Relaxed structures from a DFT study of interstitial O in a stack of amorphous ZrO2 between TiN(001) electrodes with 5.2 more O per nm²

They can include metastable forms and reference structures, such as a clean host or a free molecule. Learned potentials proposed many of the starting structures, and made any amorphous part.

A periodic cell (N65O117Ti65Zr52), relaxed in HSE06:
299
Lattice="10.79 0 0 0 10.79 0 -0.3467 -0.4592 28.3002" pbc="T T T"
Ti 5.804 1.716 0.033
Ti 4.983 5.836 0.003
Ti 6.653 8.278 0.025
N 7.898 2.088 0.142
N 5.415 3.738 0.148
N 2.909 5.432 0.111
N 0.433 7.159 0.121
Ti 2.45 7.527 0.072
N 6.226 10.375 0.133
N 10.331 0.433 0.168
N 1.239 2.958 0.188
N 9.583 4.574 0.173
N 7.071 6.238 0.17
N 8.717 8.741 0.187
N 2.084 9.54 0.248
Ti 4.161 9.923 0.15
N 3.751 1.265 0.266
N 4.552 7.893 0.253
N 8.297 0.019 2.194
Ti 10.409 0.392 2.201
N 1.65 0.853 2.164
N 5.818 1.685 2.176
Ti 7.934 2.138 2.229
N 9.97 2.506 2.171
Ti 1.241 2.877 2.244
N 3.313 3.35 2.167
Ti 5.398 3.757 2.228
N 7.489 4.161 2.179
Ti 9.568 4.612 2.21
N 0.836 5.016 2.165
Ti 2.875 5.352 2.241
N 4.984 5.813 2.177
Ti 7.12 6.213 2.244
N 9.147 6.667 2.167
Ti 0.364 7.14 2.231
N 2.485 7.487 2.174
N 6.648 8.313 2.187
Ti 8.728 8.727 2.21
N 0.001 9.166 2.238
N 4.156 9.976 2.227
Ti 3.679 1.315 2.254
Ti 4.606 7.867 2.268
Ti 2.053 9.627 2.278
Ti 6.226 10.396 2.268
Ti 8.31 0.052 4.328
N 10.381 0.438 4.315
N 3.739 1.265 4.342
Ti 5.863 1.647 4.298
N 7.887 2.091 4.305
Ti 9.923 2.503 4.321
N 1.249 2.934 4.327
Ti 3.342 3.384 4.346
N 5.399 3.756 4.308
Ti 7.462 4.125 4.325
N 9.55 4.583 4.314
Ti 0.863 5.027 4.324
N 2.906 5.411 4.318
Ti 4.939 5.858 4.306
N 7.055 6.244 4.325
Ti 9.16 6.654 4.301
N 0.416 7.079 4.332
Ti 2.481 7.457 4.329
Ti 6.648 8.356 4.294
N 8.721 8.734 4.336
Ti 4.16 9.943 4.307
N 6.233 10.389 4.34
Ti 1.64 0.854 4.373
N 4.571 7.907 4.353
Ti -0.002 9.14 4.369
N 2.072 9.561 4.365
N 8.299 0.027 6.428
Ti 10.414 0.405 6.423
Ti 3.722 1.259 6.441
N 5.817 1.694 6.435
Ti 7.911 2.115 6.374
N 9.97 2.505 6.439
Ti 1.25 2.878 6.396
Ti 5.377 3.748 6.38
N 7.475 4.151 6.445
Ti 9.552 4.631 6.428
Ti 2.886 5.41 6.399
N 4.971 5.818 6.436
Ti 7.096 6.228 6.416
Ti 0.341 7.093 6.434
Ti 8.653 8.676 6.439
Ti 2.156 9.61 6.436
Ti 6.162 10.405 6.428
N 1.666 0.842 6.508
N 3.307 3.347 6.483
N 0.83 5.001 6.465
N 9.124 6.66 6.467
N 2.489 7.489 6.468
Ti 4.635 7.9 6.457
N 6.637 8.316 6.479
N 0.005 9.149 6.489
N 4.166 9.97 6.468
N 10.356 0.438 8.442
N 9.541 4.567 8.431
N 7.044 6.137 8.439
N 4.566 7.866 8.431
N 6.225 10.465 8.431
N 3.767 1.28 8.487
N 7.902 2.089 8.452
N 5.372 3.764 8.458
N 2.897 5.434 8.492
N 0.376 7.071 8.513
N 8.722 8.772 8.454
N 1.234 2.915 8.581
Ti 7.491 4.1 8.645
N 2.123 9.567 8.627
Ti 8.288 0.087 8.689
Ti 1.666 0.837 8.7
Ti 3.322 3.353 8.718
Ti 2.526 7.474 8.725
Ti -0.057 9.128 8.655
Ti 5.761 1.754 8.78
Ti 9.971 2.521 8.797
Ti 0.813 5.044 8.759
Ti 4.959 5.771 8.776
Ti 8.989 6.669 9.015
Ti 6.653 8.29 8.996
Ti 4.366 9.942 9.072
O 7.623 7.527 10.324
O 5.602 9.04 10.351
O 8.176 0.161 10.47
O 1.48 0.826 10.501
O 7.574 3.916 10.464
O 2.611 7.631 10.548
O -0.002 9.212 10.481
O 5.837 1.975 10.554
O 10 2.552 10.586
O 3.235 3.29 10.562
O 0.896 4.883 10.554
O 5.032 5.883 10.553
O 9.332 6.02 10.643
O 3.827 10.512 10.776
Zr 2.024 9.576 11.181
Zr 1.3 2.867 11.291
Zr 7.223 5.7 11.556
Zr 7.861 2.011 11.661
Zr 9.287 9.598 12.007
Zr 5.439 9.972 12.236
Zr 4.585 2.866 12.276
Zr 10.544 5.748 12.282
Zr 3.92 6.729 12.264
O 7.377 9.185 12.335
O 9.318 0.723 12.524
O 6.09 4.2 12.607
O 3.665 8.745 12.634
O 2.524 2.012 12.704
O 6.089 6.938 12.662
O 10.058 7.735 12.684
O 6.181 1.06 12.762
O 0.737 4.002 12.921
O 8.669 5.157 12.903
O 0.998 9.897 12.857
O 3.615 4.78 13.017
O 1.734 6.658 13.037
O 8.261 2.628 13.546
O 4.001 0.119 13.91
Zr 2.01 0.621 14.189
O 4.732 2.794 14.243
Zr 7.39 8.161 14.242
O 5.813 9.337 14.199
O 9.056 9.515 14.172
O 4.271 6.872 14.341
Zr 0.591 8.044 14.27
Zr 1.879 4.963 14.46
O -0.157 5.898 14.511
Zr 9.103 0.913 14.566
O 0.268 1.5 14.59
Zr 5.242 4.955 14.627
Zr 8.467 4.257 14.881
O 7.265 6.142 14.902
Zr 3.931 8.862 14.947
Zr 5.44 1.081 15.133
O 1.984 9.425 15.086
O 7.361 0.754 15.74
O 6.684 3.773 15.74
O 3.51 4.678 15.73
O 1.864 6.637 15.766
O 2.349 1.412 16.03
O 9.247 2.607 15.968
O 0.837 4.095 16.124
O 10.511 8.074 16.051
O 7.001 8.3 16.304
O 4.656 10.348 16.364
O 9.885 0.142 16.452
O 8.96 5.351 16.643
Zr 0.435 2.157 16.661
O 4.799 2.072 16.788
O 5.493 5.691 16.766
Zr 0.081 6.077 16.822
O 4.104 7.978 16.759
Zr 7.343 6.434 17.146
Zr 3.374 6.147 17.223
Zr 8.384 0.912 17.635
Zr 5.669 3.638 17.72
Zr 0.031 9.363 17.659
Zr 5.571 9.038 17.836
Zr 3.281 1.065 17.946
O 1.104 0.428 17.979
O 1.587 5.957 18.31
O 10.154 7.362 18.326
O 6.835 -0.155 18.433
O 7.324 2.561 18.424
O 9.949 2.083 18.474
O 1.983 2.627 18.643
O 4.069 4.683 18.565
O 1.691 8.812 18.694
O 7.033 7.775 18.807
O 6.89 5.132 18.856
O 9.396 10.082 18.864
O 4.364 10.298 18.958
O 4.59 2.204 19.215
O 4.471 7.63 19.188
O 9.878 4.904 19.271
Zr 0.542 1.365 19.846
Zr 8.404 3.741 19.851
Zr 0.244 6.456 19.945
Zr 3.063 9.018 20.029
O 2.445 0.434 20.101
Zr 3.154 3.674 20.078
Zr 6.045 0.841 20.153
Zr 5.983 6.623 20.313
Zr 8.296 9.214 20.491
O 8.076 0.513 20.773
O 10.118 8.151 20.836
O 6.65 2.623 20.928
O 6.252 9.561 20.894
O 1.915 5.072 21.066
O 1.779 7.626 21.097
O 1.528 2.57 21.244
O 9.755 2.676 21.157
O 4.72 5.16 21.237
O 7.528 4.88 21.381
O 7.5 7.41 21.397
O 0.221 0.154 21.584
O 3.933 2.859 21.726
O 10.211 5.562 21.768
O 4.572 7.641 21.762
O 4.907 0.59 21.861
Zr 2.9 1.063 22.026
O 3.014 9.725 22.066
Zr 3.046 6.312 22.305
Zr 9.165 1.056 22.434
Zr 5.85 3.675 22.385
Zr 0.452 3.981 22.418
Zr 0.514 8.838 22.38
O 8.935 9.654 22.484
Zr 5.139 9.484 22.631
Zr 8.386 6.142 22.761
O 7.853 2.39 23.427
O 2.008 7.636 23.578
O -0.291 2.499 23.745
O 10.068 7.644 23.683
O 1.642 4.977 23.781
O 6.771 5.095 23.766
O 2.235 1.695 23.893
O 4.074 5.723 24.013
O 6.677 9.933 24.029
O 5.075 2.798 24.052
O 1.181 10.019 24.075
O 9.563 4.973 24.195
O 7.533 7.431 24.195
O 4.085 -0.193 24.411
O 9.551 0.257 24.397
O 4.694 8.244 24.438
Zr 8.619 9.204 24.498
Zr 8.726 3.258 24.903
Zr 5.79 6.508 24.913
Zr 2.66 8.947 24.927
Zr 0.575 1.004 25.01
Zr 3.92 1.793 25.128
Zr -0.284 6.472 25.417
Zr 2.741 5.239 25.528
Zr 5.67 9.828 25.808
O 9.988 8.366 26.11
O 1.99 7.117 26.228
O 9.848 2.127 26.343
O 3.254 3.443 26.258
O 7.336 3.617 26.369
O 0.684 4.809 26.363
O 7.761 10.122 26.386
O 5.324 1.015 26.477
O 2.079 1.388 26.526
O 4.648 5.656 26.465
O 8.896 6.051 26.484
O 6.214 7.892 26.5
O 3.75 9.414 26.628
O 0.754 10.204 26.591
Ti -0.245 8.923 27.786
Ti 2.873 2.812 28.018
Ti 1.407 0.406 28.053
Ti 7.158 3.689 28.099
Ti 9.647 2.079 28.167
Ti 0.513 4.554 28.189
Ti 8.807 6.235 28.245
Ti 7.919 10.331 28.173

A periodic cell (N65O116Ti65Zr52), relaxed in HSE06:
298
Lattice="10.79 0 0 0 10.79 0 -0.3467 -0.4592 28.3002" pbc="T T T"
Ti 5.889 1.699 0.031
Ti 3.376 3.416 0.021
Ti 6.758 8.307 0.039
N 10.458 0.423 0.107
N 7.986 2.091 0.127
N 1.342 2.948 0.15
N 2.985 5.475 0.128
Ti 5.087 5.895 0.056
N 0.495 7.176 0.116
Ti 2.527 7.514 0.105
N 8.813 8.73 0.15
N 6.303 10.389 0.12
N 3.805 1.283 0.244
N 5.512 3.762 0.174
N 9.664 4.573 0.165
N 7.158 6.247 0.159
Ti 4.237 9.912 0.199
N 4.643 7.909 0.262
N 2.177 9.546 0.283
N 9.232 6.673 2.147
N 8.392 0.026 2.165
Ti 10.508 0.394 2.177
N 1.734 0.86 2.176
Ti 3.751 1.301 2.242
N 5.904 1.693 2.168
Ti 8.032 2.138 2.221
N 10.058 2.507 2.152
Ti 1.303 2.869 2.231
N 3.399 3.365 2.155
Ti 5.523 3.772 2.239
N 7.579 4.168 2.175
Ti 9.639 4.624 2.202
N 0.917 5.022 2.156
N 5.075 5.831 2.186
Ti 7.217 6.228 2.243
Ti 0.434 7.145 2.227
N 2.566 7.496 2.19
N 6.744 8.326 2.178
Ti 8.821 8.728 2.197
N 0.083 9.17 2.228
N 4.242 9.988 2.239
Ti 2.95 5.399 2.264
Ti 4.699 7.89 2.282
Ti 2.132 9.636 2.28
Ti 6.32 10.413 2.259
Ti 8.396 0.058 4.322
N 10.469 0.446 4.294
N 3.828 1.272 4.343
Ti 5.947 1.651 4.294
N 7.973 2.101 4.296
Ti 10.014 2.507 4.322
N 1.336 2.942 4.319
Ti 3.429 3.396 4.308
N 5.489 3.765 4.321
Ti 7.546 4.134 4.33
N 9.635 4.588 4.309
Ti 0.953 5.032 4.317
N 2.994 5.423 4.336
Ti 5.022 5.872 4.304
N 7.143 6.254 4.332
Ti 9.245 6.662 4.293
N 0.497 7.085 4.328
Ti 2.561 7.461 4.327
Ti 6.74 8.369 4.284
N 8.809 8.742 4.318
Ti 4.251 9.954 4.303
N 6.32 10.397 4.334
Ti 1.73 0.861 4.373
N 4.656 7.918 4.363
Ti 0.077 9.149 4.362
N 2.158 9.568 4.369
N 8.387 0.035 6.416
Ti 10.516 0.41 6.395
N 5.909 1.699 6.436
Ti 7.985 2.135 6.361
N 10.057 2.512 6.449
Ti 1.353 2.886 6.395
Ti 5.466 3.757 6.393
Ti 9.631 4.647 6.425
Ti 2.976 5.416 6.406
Ti 7.173 6.239 6.423
Ti 0.428 7.094 6.428
Ti 8.736 8.671 6.415
Ti 2.242 9.617 6.437
Ti 6.239 10.408 6.423
N 1.759 0.85 6.504
Ti 3.813 1.263 6.455
N 3.401 3.354 6.476
N 7.556 4.169 6.459
N 0.918 5.005 6.462
N 5.061 5.83 6.453
N 9.204 6.668 6.464
N 2.571 7.492 6.472
Ti 4.72 7.909 6.463
N 6.722 8.325 6.46
N 0.089 9.152 6.469
N 4.25 9.977 6.469
N 10.45 0.448 8.412
N 9.631 4.561 8.415
N 4.647 7.882 8.442
N 8.799 8.774 8.418
N 6.307 10.446 8.422
N 3.863 1.283 8.492
N 7.992 2.101 8.482
N 5.46 3.766 8.475
N 2.984 5.431 8.497
N 7.139 6.201 8.506
N 0.448 7.069 8.505
Ti 8.4 0.068 8.591
N 1.325 2.921 8.576
Ti 0.032 9.143 8.619
N 2.196 9.573 8.618
Ti 1.722 0.839 8.69
Ti 10.039 2.52 8.67
Ti 3.442 3.351 8.743
Ti 7.563 4.118 8.657
Ti 0.901 5.039 8.74
Ti 2.588 7.476 8.714
Ti 5.889 1.738 8.796
Ti 5.026 5.809 8.783
Ti 9.081 6.706 9.002
Ti 6.756 8.346 9.04
Ti 4.428 9.939 9.069
O 8.286 0.083 10.407
O 7.812 7.713 10.424
O 5.658 9.073 10.374
O 0.037 9.231 10.442
O 1.514 0.841 10.492
O 7.592 3.959 10.484
O 0.952 4.874 10.549
O 2.648 7.613 10.547
O 6.061 1.894 10.579
O 10.028 2.533 10.569
O 3.337 3.25 10.589
O 5.095 5.898 10.584
O 9.317 5.954 10.614
O 3.822 10.477 10.787
Zr 2.016 9.554 11.183
Zr 1.37 2.864 11.275
Zr 8.174 1.977 11.39
Zr 7.216 5.752 11.538
Zr 9.187 9.462 11.889
Zr 10.546 5.736 12.23
Zr 4.679 2.789 12.329
Zr 3.858 6.704 12.257
Zr 5.328 9.921 12.277
O 9.351 0.573 12.497
O 10.117 7.712 12.493
O 7.295 9.329 12.486
O 2.508 1.98 12.716
O 6.056 4.278 12.737
O 6.107 7.036 12.671
O 3.599 8.705 12.665
O 5.798 1.017 12.889
O 0.724 4.005 12.923
O 8.641 5.189 12.905
O 1.022 9.895 12.872
O 3.558 4.779 13.036
O 1.73 6.67 13.017
O 8.212 2.528 13.379
O 3.784 0.002 14.039
Zr 1.875 0.617 14.151
O 9.16 9.261 14.164
O 4.635 2.776 14.292
Zr 0.315 8.102 14.301
Zr 7.221 8.11 14.277
O 5.656 9.299 14.29
Zr 1.859 5.03 14.402
O 4.213 6.842 14.368
Zr 9 0.873 14.482
O 0.133 1.52 14.546
O -0.176 6.034 14.466
Zr 5.157 4.927 14.64
Zr 8.275 4.165 14.774
O 7.127 6.079 14.915
Zr 3.727 8.816 14.997
Zr 5.3 0.98 15.1
O 1.747 9.405 15.22
O 7.261 0.64 15.699
O 6.567 3.688 15.747
O 3.416 4.625 15.755
O 1.808 6.614 15.816
O 9.083 2.551 15.874
O 2.205 1.459 16.021
O 0.714 4.094 16.077
O 10.386 8.002 16.255
O 9.8 0.153 16.385
O 6.931 8.22 16.361
O 4.525 10.274 16.402
O 8.918 5.212 16.473
Zr 0.293 2.182 16.576
O 4.717 2.004 16.805
O 5.432 5.639 16.823
Zr -0.01 5.986 16.777
O 3.979 7.914 16.827
Zr 3.283 6.07 17.202
Zr 7.333 6.322 17.156
Zr 8.245 0.817 17.588
Zr 0.001 9.512 17.562
Zr 5.573 3.603 17.704
Zr 3.165 1.148 17.927
Zr 5.45 8.961 17.854
O 1.032 0.452 17.963
O 1.494 5.883 18.348
O 9.797 2.096 18.411
O 9.769 6.616 18.494
O 6.788 10.455 18.468
O 7.043 2.243 18.582
O 4.03 4.697 18.605
O 7.101 4.776 18.646
O 1.842 2.708 18.655
O 6.753 7.545 18.812
O 1.336 8.65 18.829
O 9.303 10.028 18.773
O 4.257 10.367 18.952
O 4.428 2.243 19.25
O 4.268 7.794 19.365
Zr 0.421 1.486 19.834
Zr 0.329 6.671 19.937
Zr 7.957 3.501 20.035
Zr 2.862 9.181 20.021
O 2.299 0.508 20.071
Zr 5.899 0.798 20.077
Zr 3.035 3.762 20.095
Zr 5.759 6.856 20.517
Zr 8.248 9.287 20.534
O 7.953 0.571 20.783
O 10.113 8.299 20.766
O 6.142 9.522 20.908
O 6.45 2.639 21.012
O 9.626 2.756 21.082
O 1.794 5.173 21.117
O 1.404 2.667 21.243
O 1.749 7.713 21.181
O 7.273 4.949 21.326
O 4.545 5.267 21.26
O 10.023 5.523 21.397
O 7.512 7.482 21.39
O 0.109 0.27 21.553
O 3.802 2.95 21.747
O 4.8 0.636 21.826
Zr 2.798 1.142 22.035
O 4.573 7.66 22.008
O 2.903 9.802 22.002
Zr 0.315 4.108 22.386
Zr 2.904 6.368 22.449
Zr 0.464 8.934 22.417
Zr 9.09 1.082 22.47
Zr 5.631 3.791 22.471
O 8.894 9.7 22.48
Zr 8.29 6.168 22.717
Zr 5.039 9.562 22.719
O 7.816 2.439 23.458
O 10.028 7.627 23.566
O 10.446 2.52 23.652
O 1.933 7.783 23.664
O 1.496 5.172 23.791
O 6.696 5.152 23.752
O 2.2 1.82 23.863
O 9.579 4.965 23.976
O 4.007 5.684 24.045
O 6.632 9.949 24.026
O 1.122 10.139 24.009
O 4.952 2.866 24.095
O 7.511 7.442 24.17
O 4 -0.172 24.403
O 9.49 0.271 24.386
O 4.64 8.284 24.526
Zr 8.593 9.19 24.534
Zr 0.516 1.086 24.942
Zr 8.708 3.321 24.916
Zr 5.723 6.579 24.934
Zr 2.495 9.064 25.115
Zr 3.846 1.779 25.209
Zr -0.189 6.453 25.299
Zr 2.765 5.185 25.649
Zr 5.668 9.833 25.841
O 9.999 8.287 26.028
O 2.035 1.14 26.32
O 9.88 2.174 26.291
O 0.744 4.804 26.346
O 2.029 7.107 26.25
O 3.204 3.362 26.398
O 7.342 3.624 26.365
O 9.032 5.921 26.405
O 7.797 10.105 26.357
O 5.355 1.027 26.457
O 4.659 5.645 26.472
O 6.262 7.897 26.495
O 0.893 9.933 26.542
O 3.786 9.461 26.665
Ti -0.187 8.835 27.783
Ti 1.502 0.352 27.963
Ti 7.212 3.678 28.118
Ti 8.014 -0.443 28.157
Ti 9.741 2.087 28.161
Ti 0.588 4.551 28.2
Ti 8.9 6.212 28.181
